Relaxed structures from a DFT study of H at the coincidence interface of Mo(110) with Ta-terminated WC-type TaN(0001)

They can include metastable forms and reference structures, such as a clean host or a free molecule. Learned potentials proposed many of the starting structures, and made any amorphous part.

A slab (HMo90N42Ta56), relaxed in r2SCAN with the first 43 atoms held:
189
Lattice="0 7.7175 0 -13.6428 0 0 0 0 35.09" pbc="T T F"
N -2.921 0.584 13.675
N -5.828 1.098 13.682
N -8.746 1.564 13.696
N -11.68 2.104 13.707
N -0.978 2.755 13.675
N -3.889 3.339 13.678
N -6.8 3.826 13.684
N -9.723 4.302 13.704
N -12.662 4.89 13.697
N -1.952 5.534 13.675
N -4.857 6.083 13.681
N -7.773 6.551 13.688
N -10.701 7.053 13.709
N 0 7.683 13.682
Ta -1.297 1.133 15.141
Ta -12.984 3.204 15.148
Ta -2.275 3.939 15.149
Ta -0.32 6.031 15.143
Ta -11.999 0.39 15.154
Ta -4.219 1.757 15.163
Ta -7.124 2.152 15.162
Ta -10.029 2.562 15.171
Ta -5.192 4.478 15.163
Ta -8.088 4.849 15.164
Ta -11.01 5.319 15.166
Ta -3.247 6.723 15.158
Ta -6.16 7.177 15.162
Ta -9.056 7.554 15.168
Mo -5.319 0.777 17.499
Mo -13.533 0.854 17.535
Mo -8.064 0.914 17.482
Mo -10.793 0.975 17.549
Mo -6.231 3.389 17.485
Mo -0.805 3.413 17.541
Mo -8.98 3.528 17.492
Mo -4.416 5.9 17.528
Mo -7.147 6.01 17.481
Mo -9.89 6.125 17.516
Mo -2.626 0.784 17.587
Mo -3.522 3.332 17.566
Mo -11.696 3.512 17.573
Mo -12.614 6.034 17.56
Mo -1.721 5.962 17.573
H -2.592 2.158 5.465
Ta -12.01 0.514 6.507
Ta -1.283 1.065 6.5
Ta -4.216 1.621 6.495
Ta -7.129 2.17 6.508
Ta -10.053 2.719 6.505
Ta -12.963 3.275 6.504
Ta -2.258 3.827 6.501
Ta -5.197 4.386 6.505
Ta -8.109 4.926 6.503
Ta -11.028 5.478 6.507
Ta -0.317 6.029 6.508
Ta -3.237 6.562 6.505
Ta -6.157 7.141 6.506
Ta -9.083 7.682 6.503
N -2.91 0.523 7.963
N -5.839 1.07 7.968
N -8.758 1.614 7.975
N -11.679 2.165 7.975
N -0.961 2.723 7.966
N -3.885 3.278 7.965
N -6.811 3.825 7.974
N -9.733 4.369 7.976
N -12.654 4.924 7.974
N -1.935 5.486 7.967
N -4.861 6.034 7.972
N -7.784 6.578 7.973
N -10.706 7.126 7.976
N -13.626 7.68 7.968
Ta -12.006 0.506 9.383
Ta -1.288 1.069 9.375
Ta -4.213 1.625 9.374
Ta -7.137 2.167 9.382
Ta -10.059 2.708 9.385
Ta -12.982 3.265 9.381
Ta -2.263 3.829 9.375
Ta -5.187 4.378 9.379
Ta -8.111 4.918 9.383
Ta -11.033 5.465 9.385
Ta -0.313 6.026 9.38
Ta -3.238 6.588 9.377
Ta -6.162 7.132 9.38
Ta -9.085 7.671 9.384
N -2.913 0.534 10.817
N -5.834 1.075 10.823
N -8.758 1.602 10.831
N -11.682 2.153 10.831
N -0.964 2.728 10.82
N -3.887 3.289 10.818
N -6.809 3.822 10.826
N -9.733 4.354 10.833
N -12.657 4.916 10.828
N -1.939 5.491 10.82
N -4.861 6.042 10.821
N -7.783 6.57 10.828
N -10.707 7.111 10.833
N -13.633 7.681 10.823
Ta -12.009 0.488 12.272
Ta -1.292 1.083 12.261
Ta -4.215 1.648 12.264
Ta -7.134 2.166 12.27
Ta -10.059 2.683 12.277
Ta -12.984 3.258 12.269
Ta -2.267 3.85 12.262
Ta -5.187 4.398 12.267
Ta -8.109 4.907 12.272
Ta -11.034 5.44 12.276
Ta -0.317 6.03 12.265
Ta -3.241 6.611 12.264
Ta -6.16 7.142 12.268
Ta -9.084 7.651 12.275
Mo -4.436 2.127 19.747
Mo -9.878 2.174 19.734
Mo -7.157 2.154 19.708
Mo -10.792 4.748 19.747
Mo -8.064 4.737 19.711
Mo -5.344 4.706 19.73
Mo -8.971 7.316 19.721
Mo -6.251 7.287 19.715
Mo -1.696 2.13 19.784
Mo -12.621 2.166 19.781
Mo -13.529 4.727 19.797
Mo -2.608 4.697 19.769
Mo -11.708 7.319 19.761
Mo -3.523 7.268 19.759
Mo -0.789 7.286 19.798
Mo -13.522 0.864 21.991
Mo -10.791 0.873 21.975
Mo -8.069 0.869 21.955
Mo -5.348 0.856 21.962
Mo -2.62 0.859 21.989
Mo -11.698 3.441 21.983
Mo -8.976 3.445 21.959
Mo -6.256 3.433 21.956
Mo -3.529 3.427 21.981
Mo -0.795 3.436 21.993
Mo -12.608 6.01 21.989
Mo -9.884 6.019 21.967
Mo -7.163 6.01 21.954
Mo -4.438 5.998 21.971
Mo -1.71 6.008 21.993
Mo -12.614 2.151 24.214
Mo -9.884 2.151 24.203
Mo -7.16 2.152 24.198
Mo -4.436 2.153 24.204
Mo -1.703 2.151 24.215
Mo -13.524 4.723 24.214
Mo -10.794 4.724 24.209
Mo -8.067 4.725 24.198
Mo -5.345 4.725 24.201
Mo -2.615 4.723 24.213
Mo -11.704 7.296 24.212
Mo -8.975 7.297 24.199
Mo -6.253 7.298 24.199
Mo -3.526 7.297 24.209
Mo -0.792 7.296 24.215
Mo -10.793 0.864 26.448
Mo -8.068 0.865 26.441
Mo -5.344 0.864 26.443
Mo -2.617 0.865 26.449
Mo -11.703 3.436 26.45
Mo -8.976 3.437 26.443
Mo -6.253 3.436 26.441
Mo -3.527 3.437 26.448
Mo -9.884 6.009 26.445
Mo -7.16 6.009 26.44
Mo -4.436 6.009 26.445
Mo -13.525 0.864 26.453
Mo -0.794 3.437 26.452
Mo -12.614 6.009 26.452
Mo -1.706 6.009 26.451
Mo -12.616 2.148 28.574
Mo -9.884 2.147 28.573
Mo -7.16 2.15 28.57
Mo -4.433 2.156 28.573
Mo -1.704 2.155 28.575
Mo -13.526 4.723 28.575
Mo -10.794 4.719 28.573
Mo -8.068 4.721 28.571
Mo -5.342 4.728 28.572
Mo -2.614 4.728 28.575
Mo -11.705 7.292 28.574
Mo -8.976 7.292 28.572
Mo -6.251 7.298 28.571
Mo -3.524 7.301 28.574
Mo -0.794 7.298 28.575

A slab (HMo90N42Ta56), relaxed in r2SCAN with the first 43 atoms held:
189
Lattice="0 7.7175 0 -13.6428 0 0 0 0 35.09" pbc="T T F"
N -2.921 0.584 13.675
N -5.828 1.098 13.682
N -8.746 1.564 13.696
N -11.68 2.104 13.707
N -0.978 2.755 13.675
N -3.889 3.339 13.678
N -6.8 3.826 13.684
N -9.723 4.302 13.704
N -12.662 4.89 13.697
N -1.952 5.534 13.675
N -4.857 6.083 13.681
N -7.773 6.551 13.688
N -10.701 7.053 13.709
N 0 7.683 13.682
Ta -1.297 1.133 15.141
Ta -12.984 3.204 15.148
Ta -2.275 3.939 15.149
Ta -0.32 6.031 15.143
Ta -11.999 0.39 15.154
Ta -4.219 1.757 15.163
Ta -7.124 2.152 15.162
Ta -10.029 2.562 15.171
Ta -5.192 4.478 15.163
Ta -8.088 4.849 15.164
Ta -11.01 5.319 15.166
Ta -3.247 6.723 15.158
Ta -6.16 7.177 15.162
Ta -9.056 7.554 15.168
Mo -5.319 0.777 17.499
Mo -13.533 0.854 17.535
Mo -8.064 0.914 17.482
Mo -10.793 0.975 17.549
Mo -6.231 3.389 17.485
Mo -0.805 3.413 17.541
Mo -8.98 3.528 17.492
Mo -4.416 5.9 17.528
Mo -7.147 6.01 17.481
Mo -9.89 6.125 17.516
Mo -2.626 0.784 17.587
Mo -3.522 3.332 17.566
Mo -11.696 3.512 17.573
Mo -12.614 6.034 17.56
Mo -1.721 5.962 17.573
Ta -12.003 0.514 6.506
Ta -1.284 1.071 6.501
Ta -4.21 1.624 6.5
Ta -7.134 2.171 6.504
Ta -10.056 2.718 6.508
Ta -12.978 3.272 6.504
Ta -2.259 3.829 6.5
Ta -5.185 4.379 6.501
Ta -8.108 4.925 6.506
Ta -11.029 5.474 6.507
Ta -0.309 6.03 6.503
Ta -3.235 6.586 6.5
Ta -6.16 7.134 6.503
Ta -9.082 7.68 6.507
N -2.911 0.524 7.968
N -5.835 1.071 7.971
N -8.758 1.614 7.976
N -11.68 2.165 7.975
N -0.961 2.725 7.97
N -3.886 3.28 7.968
N -6.809 3.824 7.972
N -9.732 4.368 7.977
N -12.655 4.924 7.974
N -1.936 5.484 7.968
N -4.86 6.035 7.969
N -7.784 6.577 7.974
N -10.706 7.125 7.976
N -13.629 7.683 7.971
Ta -12.007 0.506 9.383
Ta -1.288 1.07 9.376
Ta -4.213 1.625 9.376
Ta -7.136 2.166 9.381
Ta -10.059 2.708 9.386
Ta -12.982 3.266 9.381
Ta -2.263 3.829 9.376
Ta -5.187 4.379 9.378
Ta -8.111 4.918 9.383
Ta -11.033 5.465 9.385
Ta -0.314 6.027 9.378
Ta -3.238 6.587 9.376
Ta -6.162 7.132 9.379
Ta -9.085 7.671 9.385
N -2.913 0.534 10.819
N -5.835 1.074 10.823
N -8.758 1.602 10.832
N -11.682 2.153 10.831
N -0.964 2.729 10.821
N -3.887 3.29 10.819
N -6.809 3.822 10.825
N -9.733 4.354 10.833
N -12.657 4.916 10.827
N -1.939 5.491 10.819
N -4.861 6.042 10.821
N -7.783 6.57 10.829
N -10.707 7.111 10.833
N -13.632 7.681 10.823
Ta -12.009 0.488 12.272
Ta -1.292 1.083 12.262
Ta -4.215 1.648 12.265
Ta -7.134 2.166 12.27
Ta -10.059 2.683 12.277
Ta -12.984 3.258 12.269
Ta -2.267 3.85 12.262
Ta -5.187 4.398 12.267
Ta -8.109 4.907 12.272
Ta -11.034 5.441 12.276
Ta -0.317 6.03 12.265
Ta -3.241 6.611 12.263
Ta -6.16 7.142 12.268
Ta -9.084 7.651 12.275
Mo -4.434 2.13 19.747
Mo -9.877 2.177 19.734
Mo -7.155 2.157 19.709
Mo -8.062 4.74 19.711
Mo -5.342 4.709 19.73
Mo -10.79 4.752 19.747
Mo -8.969 7.319 19.721
Mo -6.248 7.29 19.715
Mo -1.694 2.134 19.785
Mo -12.619 2.169 19.781
Mo -13.527 4.73 19.798
Mo -2.606 4.701 19.77
Mo -11.707 7.322 19.761
Mo -3.521 7.272 19.76
Mo -0.788 7.29 19.798
Mo -13.52 0.87 21.993
Mo -10.787 0.879 21.974
Mo -8.066 0.875 21.954
Mo -5.343 0.862 21.963
Mo -2.618 0.866 21.99
Mo -11.695 3.447 21.983
Mo -6.252 3.439 21.957
Mo -3.526 3.433 21.983
Mo -0.793 3.443 21.994
Mo -8.973 3.451 21.959
Mo -12.605 6.017 21.989
Mo -9.881 6.026 21.965
Mo -7.159 6.016 21.953
Mo -4.434 6.004 21.972
Mo -1.706 6.015 21.995
Mo -12.609 2.16 24.213
Mo -9.88 2.161 24.202
Mo -7.154 2.161 24.198
Mo -4.429 2.161 24.209
Mo -1.699 2.161 24.219
Mo -13.52 4.732 24.214
Mo -10.788 4.732 24.207
Mo -8.062 4.735 24.195
Mo -5.339 4.735 24.201
Mo -2.61 4.732 24.215
Mo -11.699 7.305 24.212
Mo -8.969 7.306 24.198
Mo -6.248 7.308 24.198
Mo -3.521 7.306 24.214
Mo -0.788 7.305 24.216
Mo -10.786 0.873 26.447
Mo -8.062 0.878 26.436
Mo -11.696 3.447 26.447
Mo -8.97 3.449 26.441
Mo -6.25 3.451 26.437
Mo -9.878 6.019 26.442
Mo -7.153 6.023 26.438
Mo -4.432 6.016 26.44
Mo -13.517 0.872 26.454
Mo -5.339 0.879 26.451
Mo -2.61 0.873 26.46
Mo -3.523 3.449 26.454
Mo -0.781 3.446 26.451
Mo -12.609 6.018 26.45
Mo -1.7 6.016 26.453
Mo -12.611 2.155 28.578
Mo -9.877 2.154 28.571
Mo -7.156 2.164 28.573
Mo -4.447 2.185 28.588
Mo -1.681 2.153 28.603
Mo -13.517 4.714 28.576
Mo -10.787 4.727 28.571
Mo -8.059 4.736 28.569
Mo -5.33 4.748 28.57
Mo -2.612 4.752 28.573
Mo -11.692 7.299 28.578
Mo -8.971 7.305 28.571
Mo -6.253 7.322 28.569
Mo -3.509 7.309 28.604
Mo -0.753 7.288 28.572
H -3.138 1.255 29.68
